Relaxed point defects in Lu2Ge2O7 (Fd-3m)

Each is one defect in a periodic cell, named by the atoms that it adds and removes. Nearby atoms may have rearranged, and its site needn't be the most stable one. Unless it was free, the lattice is the bulk crystal's, which may come from another functional.

Ge in place of one O atom (Ge17Lu16O55, charge +3, atomic moments summing to 0.8 μB), loosely relaxed in r2SCAN:
88
Lattice="0 9.8146 0 -9.8146 0 0 0 0 9.8146" pbc="T T T"
Lu -2.493 2.477 0.02
Ge -4.876 4.91 0.003
Lu -0.074 4.947 0.015
Ge -7.281 0.381 0.414
O -6.098 3.651 0.841
O -1.281 8.562 0.794
O -3.781 1.216 1.215
O -0.812 1.223 1.227
O -8.589 3.257 1.229
O -3.673 4.152 1.24
O -8.591 6.15 1.219
O -5.684 6.144 1.21
O -1.69 6.127 1.23
O -3.714 8.102 1.188
O -8.627 9.111 1.209
O -1.239 3.682 1.684
O -6.194 8.614 1.774
Lu -2.494 0.019 2.477
Lu -4.76 2.548 2.549
Ge -0.03 2.46 2.46
Lu -7.383 4.936 2.509
Ge -2.449 4.922 2.462
Lu -0.048 7.306 2.479
Ge -4.911 7.351 2.465
Ge -7.369 9.747 2.779
O -3.683 6.138 3.219
O -8.598 1.231 3.272
O -6.092 0.849 3.665
O -1.243 1.687 3.679
O -9.063 3.678 3.673
O -6.137 3.683 3.684
O -3.208 3.695 3.693
O -1.222 5.684 3.674
O -6.148 6.59 3.679
O -4.139 8.604 3.66
O -1.238 8.603 3.664
O -8.222 8.535 3.751
O -8.586 6.117 4.146
O -3.672 1.24 4.153
Ge -4.874 0.004 4.915
Lu -0.069 0.017 4.946
Lu -7.381 2.511 4.941
Ge -2.451 2.464 4.92
Lu -4.91 4.91 4.906
Ge -0.009 4.911 4.905
Ge -7.366 7.317 4.931
Lu -2.44 7.349 4.889
O -6.147 8.602 5.611
O -1.223 3.677 5.681
O -1.69 1.232 6.126
O -3.684 3.221 6.137
O -8.587 4.15 6.111
O -6.553 6.14 6.137
O -3.646 6.105 6.102
O -0.766 6.134 6.133
O -3.681 9.019 6.122
O -8.589 1.221 6.159
O -5.681 1.208 6.153
O -8.563 8.113 6.163
O -6.15 3.68 6.591
O -1.214 8.595 6.572
Lu -7.318 9.722 7.233
Lu -0.057 2.484 7.297
Ge -7.368 4.936 7.312
Lu -2.442 4.892 7.348
Lu -4.87 7.309 7.304
Ge -2.452 9.808 7.31
Ge -4.911 2.467 7.353
Ge -0.006 7.362 7.358
O -3.71 1.19 8.103
O -8.562 6.17 8.111
O -8.231 3.757 8.526
O -6.071 8.516 8.521
O -3.154 8.538 8.537
O -1.272 0.799 8.56
O -6.193 1.775 8.621
O -4.138 3.661 8.603
O -1.242 3.664 8.601
O -6.149 5.608 8.6
O -1.214 6.575 8.593
O -9.085 8.618 8.603
O -3.682 6.121 9.018
O -8.608 1.221 9.141
Ge -7.377 2.774 9.725
Lu -7.316 7.225 9.724
Lu -4.649 9.67 9.668
Ge -2.455 7.31 9.807
Ge -0.192 9.779 9.78

Ge in place of one O atom (Ge17Lu16O55, charge +1, atomic moments summing to 0.9 μB), loosely relaxed in r2SCAN:
88
Lattice="0 9.8146 0 -9.8146 0 0 0 0 9.8146" pbc="T T T"
Lu -2.498 2.459 0.02
Ge -7.351 2.716 0.031
Ge -4.881 4.909 0.005
Lu -0.031 4.944 0.016
Ge -7.331 0.44 0.432
O -1.345 8.582 0.77
O -6.066 3.683 0.874
O -3.819 1.206 1.204
O -0.818 1.233 1.234
O -3.658 4.156 1.241
O -5.674 6.129 1.214
O -1.674 6.134 1.224
O -8.575 6.17 1.215
O -3.718 8.09 1.172
O -8.76 9.033 1.183
O -8.635 3.353 1.275
O -1.261 3.676 1.701
O -6.164 8.544 1.767
Lu -0.015 7.373 2.439
Lu -2.499 0.02 2.457
Ge -0.031 2.478 2.478
Ge -2.439 4.932 2.462
Lu -7.383 4.959 2.5
Ge -4.912 7.349 2.454
Lu -4.757 2.557 2.555
Ge -7.354 0.026 2.711
O -3.673 6.145 3.213
O -8.636 1.273 3.348
O -4.127 8.607 3.65
O -6.068 0.873 3.677
O -1.261 1.701 3.677
O -9.063 3.703 3.705
O -6.149 3.683 3.682
O -3.213 3.704 3.704
O -1.216 5.693 3.678
O -6.13 6.575 3.698
O -8.174 8.585 3.722
O -1.229 8.621 3.655
O -8.586 6.147 4.145
O -3.658 1.241 4.154
Ge -4.882 0.006 4.905
Lu -0.031 0.016 4.943
Ge -2.438 2.463 4.931
Ge -9.813 4.916 4.917
Lu -4.925 4.907 4.909
Ge -7.357 7.35 4.924
Lu -2.424 7.352 4.872
Lu -7.382 2.498 4.955
O -6.132 8.599 5.614
O -1.217 3.678 5.694
O -5.673 1.214 6.126
O -1.673 1.224 6.134
O -3.673 3.213 6.145
O -8.587 4.144 6.148
O -6.565 6.134 6.134
O -3.6 6.065 6.066
O -0.758 6.131 6.131
O -3.669 9.012 6.093
O -8.575 1.214 6.168
O -8.565 8.122 6.15
O -6.13 3.698 6.575
O -1.219 8.582 6.564
Ge -4.912 2.455 7.348
Ge -7.356 4.924 7.35
Ge -9.81 7.35 7.35
Lu -4.846 7.269 7.261
Ge -2.467 9.791 7.306
Lu -0.013 2.439 7.373
Lu -2.424 4.872 7.353
Lu -7.32 9.773 7.356
O -3.717 1.172 8.088
O -8.566 6.149 8.122
O -6.022 8.426 8.428
O -6.162 1.767 8.542
O -3.187 8.512 8.511
O -1.346 0.769 8.582
O -8.172 3.722 8.586
O -4.126 3.651 8.607
O -1.228 3.656 8.622
O -6.132 5.615 8.599
O -1.22 6.564 8.582
O -9.11 8.576 8.578
O -8.762 1.18 9.03
O -3.669 6.095 9.011
Lu -4.739 9.65 9.649
Ge -2.468 7.306 9.791
Lu -7.321 7.356 9.772
Ge -0.206 9.764 9.764

Ge in place of one O atom (Ge17Lu16O55, charge +5, atomic moments summing to 0.8 μB), loosely relaxed in r2SCAN:
88
Lattice="0 9.8146 0 -9.8146 0 0 0 0 9.8146" pbc="T T T"
Lu -2.467 2.51 0.027
Ge -4.885 4.94 0.011
Lu -0.103 4.912 0.019
Ge -7.153 0.223 0.225
O -1.227 8.543 0.794
O -6.136 3.73 0.86
O -8.486 9.108 1.125
O -0.775 1.204 1.205
O -8.584 3.207 1.223
O -3.691 4.171 1.244
O -8.623 6.113 1.224
O -1.693 6.108 1.228
O -5.7 6.247 1.178
O -3.662 8.112 1.212
O -3.717 1.256 1.254
O -1.241 3.668 1.673
O -6.096 8.945 1.661
Ge -0.032 2.444 2.444
Lu -2.468 0.027 2.506
Lu -7.391 4.937 2.519
Ge -2.453 4.912 2.463
Ge -4.858 7.349 2.459
Lu -0.082 7.253 2.5
Lu -4.761 2.568 2.567
Ge -7.374 9.749 2.783
O -8.582 1.223 3.204
O -3.689 6.127 3.238
O -6.165 6.645 3.622
O -6.133 0.86 3.729
O -1.24 1.672 3.667
O -9.066 3.66 3.659
O -6.131 3.71 3.71
O -3.206 3.691 3.689
O -1.235 5.671 3.673
O -8.21 8.51 3.709
O -4.169 8.617 3.662
O -1.252 8.569 3.672
O -8.594 6.097 4.138
O -3.69 1.246 4.171
Ge -4.883 0.011 4.94
Lu -0.1 0.02 4.911
Lu -7.389 2.519 4.938
Ge -2.452 2.465 4.909
Lu -4.892 4.931 4.918
Ge -0.021 4.895 4.893
Ge -7.374 7.29 4.908
Lu -2.469 7.35 4.917
O -6.154 8.576 5.643
O -1.234 3.674 5.668
O -8.622 1.224 6.115
O -1.693 1.23 6.106
O -3.685 3.244 6.123
O -8.594 4.139 6.096
O -6.556 6.118 6.119
O -0.801 6.119 6.119
O -8.59 8.072 6.122
O -3.701 9.031 6.149
O -5.698 1.178 6.25
O -3.725 6.181 6.178
O -6.167 3.619 6.646
O -1.218 8.591 6.553
Lu -7.426 9.668 7.101
Ge -4.849 2.465 7.338
Lu -0.085 2.503 7.251
Ge -7.374 4.907 7.289
Lu -2.466 4.922 7.346
Ge -0.04 7.333 7.333
Ge -2.425 9.813 7.298
Lu -4.917 7.37 7.371
O -3.662 1.215 8.109
O -8.592 6.12 8.074
O -1.227 0.794 8.542
O -8.21 3.706 8.507
O -3.135 8.536 8.534
O -4.173 3.661 8.616
O -1.254 3.674 8.568
O -6.154 5.643 8.574
O -1.22 6.556 8.59
O -9.087 8.575 8.572
O -6.304 8.808 8.81
O -6.098 1.648 8.973
O -3.702 6.148 9.029
O -8.486 1.127 9.117
Lu -7.426 7.099 9.67
Lu -4.478 9.711 9.707
Ge -7.378 2.783 9.752
Ge -2.427 7.299 9.812
Ge -0.161 9.765 9.765

Ge in place of one O atom (Ge17Lu16O55, charge -1, atomic moments summing to 0.7 μB), loosely relaxed in r2SCAN:
88
Lattice="0 9.8146 0 -9.8146 0 0 0 0 9.8146" pbc="T T T"
Lu -7.337 7.418 0.08
O -6.176 3.795 0.715
O -1.35 8.629 0.734
Ge -6.467 1.127 1.224
O -0.718 1.241 1.198
O -3.514 1.253 1.178
O -8.717 3.363 1.217
O -3.667 4.165 1.216
O -8.582 6.124 1.23
O -5.644 6.113 1.22
O -1.686 6.152 1.219
O -3.756 8.137 1.168
O -8.777 8.888 1.248
O -1.291 3.676 1.688
O -6.344 8.326 1.855
Lu -7.337 4.859 2.404
Lu -2.459 9.789 2.448
Ge -0.038 2.468 2.463
Lu -4.66 2.567 2.457
Ge -2.452 4.937 2.451
Ge -4.943 7.342 2.46
Lu -0.032 7.296 2.473
Ge -7.57 9.663 2.595
O -3.665 6.165 3.209
O -8.757 1.204 3.367
O -1.336 1.701 3.621
O -6.094 3.632 3.647
O -9.056 3.671 3.68
O -3.208 3.762 3.73
O -1.226 5.673 3.678
O -6.118 6.521 3.744
O -4.146 8.595 3.65
O -1.243 8.571 3.681
O -8.282 8.504 3.776
O -6.274 0.649 3.862
O -3.731 1.255 4.12
O -8.588 6.099 4.146
Lu -7.341 2.369 4.844
Ge -2.471 2.46 4.895
Ge -9.811 4.893 4.905
Lu -4.955 4.899 4.919
Ge -7.371 7.316 4.938
Lu -2.483 7.353 4.892
Ge -4.935 9.794 4.905
Lu -0.032 9.784 4.952
O -1.235 3.672 5.658
O -6.122 8.524 5.707
O -8.574 1.202 6.13
O -5.649 1.214 6.133
O -1.673 1.22 6.095
O -3.672 3.229 6.129
O -8.6 4.128 6.126
O -6.605 6.113 6.144
O -3.7 6.127 6.12
O -0.782 6.124 6.128
O -3.66 9.04 6.08
O -8.578 8.103 6.167
O -6.138 3.699 6.559
O -1.216 8.573 6.57
Ge -4.914 2.467 7.327
Lu -0.012 2.454 7.296
Ge -7.377 4.911 7.342
Lu -2.463 4.91 7.335
Lu -4.962 7.326 7.344
Ge -2.437 9.798 7.301
Lu -7.34 0.033 7.413
Ge -9.807 7.345 7.361
O -3.643 1.233 8.055
O -8.603 6.12 8.126
O -6.149 1.717 8.46
O -8.206 3.713 8.534
O -1.196 3.712 8.537
O -3.196 8.508 8.469
O -1.292 0.745 8.579
O -4.12 3.674 8.576
O -6.135 5.688 8.551
O -1.235 6.591 8.58
O -9.056 8.568 8.591
O -6.082 8.598 8.618
O -8.719 1.223 8.891
O -3.674 6.113 9.022
Lu -4.62 0.007 9.617
Ge -7.516 2.545 9.733
Lu -2.371 2.491 9.784
Ge -4.918 4.912 9.788
Lu -0.012 4.962 9.787
Ge -2.479 7.35 9.792
Ge -0.04 9.79 9.787

Ge in place of one Lu atom (Ge17Lu15O56, charge +1), loosely relaxed in r2SCAN:
88
Lattice="0 9.8146 0 -9.8146 0 0 0 0 9.8146" pbc="T T T"
Ge -7.37 2.444 0.016
Ge -4.909 4.906 0.019
Ge -0.005 9.809 0.006
O -6.134 3.679 0.823
O -1.232 8.582 0.767
O -3.707 1.237 1.245
O -0.773 1.222 1.236
O -8.577 6.107 1.247
O -1.676 6.139 1.196
O -3.676 8.138 1.197
O -8.592 9.041 1.236
O -6.601 1.243 1.268
O -8.57 3.213 1.269
O -3.669 4.137 1.252
O -5.677 6.143 1.254
O -1.21 3.662 1.682
O -6.152 8.602 1.682
Lu -2.436 0.017 2.445
Ge -2.379 4.903 2.399
Lu -9.796 7.378 2.446
Ge -4.912 7.434 2.4
Ge -7.376 0.012 2.472
Ge -9.801 2.438 2.472
Lu -4.951 2.424 2.459
Lu -7.387 4.866 2.46
O -3.649 6.165 3.122
O -8.628 1.186 3.243
O -6.144 0.825 3.697
O -1.269 1.731 3.673
O -8.989 3.67 3.698
O -1.201 5.678 3.654
O -8.084 8.544 3.673
O -4.136 8.612 3.656
O -1.225 8.589 3.702
O -3.272 3.836 3.773
O -5.979 6.54 3.775
O -5.883 3.93 3.867
O -3.694 1.262 4.136
O -8.551 6.12 4.136
Ge -4.643 5.166 4.325
Lu -9.782 0.03 4.91
Ge -4.914 0.004 4.909
Ge -9.81 4.901 4.91
Ge -2.475 2.445 4.958
Lu -7.257 2.559 5.038
Ge -7.37 7.34 4.958
Lu -2.41 7.408 4.977
O -1.231 3.677 5.668
O -6.137 8.583 5.668
O -3.906 5.909 5.794
O -1.664 1.191 6.127
O -8.546 1.27 6.129
O -0.81 6.139 6.115
O -8.625 8.151 6.127
O -3.676 9.005 6.116
O -5.665 1.204 6.161
O -3.631 3.134 6.232
O -8.61 4.149 6.161
O -6.685 6.188 6.237
O -1.248 8.567 6.599
O -6.22 3.596 6.718
Lu -2.553 4.826 7.289
Lu -4.99 7.259 7.288
Ge -4.921 2.443 7.393
Lu -0.003 2.447 7.378
Ge -7.373 4.894 7.394
Ge -0.011 7.356 7.37
Lu -7.365 9.813 7.375
Ge -2.459 9.804 7.37
O -3.689 1.197 8.157
O -8.62 6.125 8.158
O -1.229 0.768 8.592
O -6.132 1.644 8.635
O -8.171 3.682 8.636
O -4.154 3.661 8.627
O -1.276 3.7 8.556
O -6.155 5.66 8.629
O -1.245 6.583 8.567
O -6.115 8.537 8.555
O -9.046 8.585 8.592
O -3.231 8.572 8.569
O -3.695 6.12 8.983
O -8.593 1.221 9.056
Lu -2.46 2.435 9.805
Lu -0.014 4.93 9.775
Lu -7.382 7.354 9.806
Ge -2.456 7.359 9.774
Lu -4.884 9.799 9.773
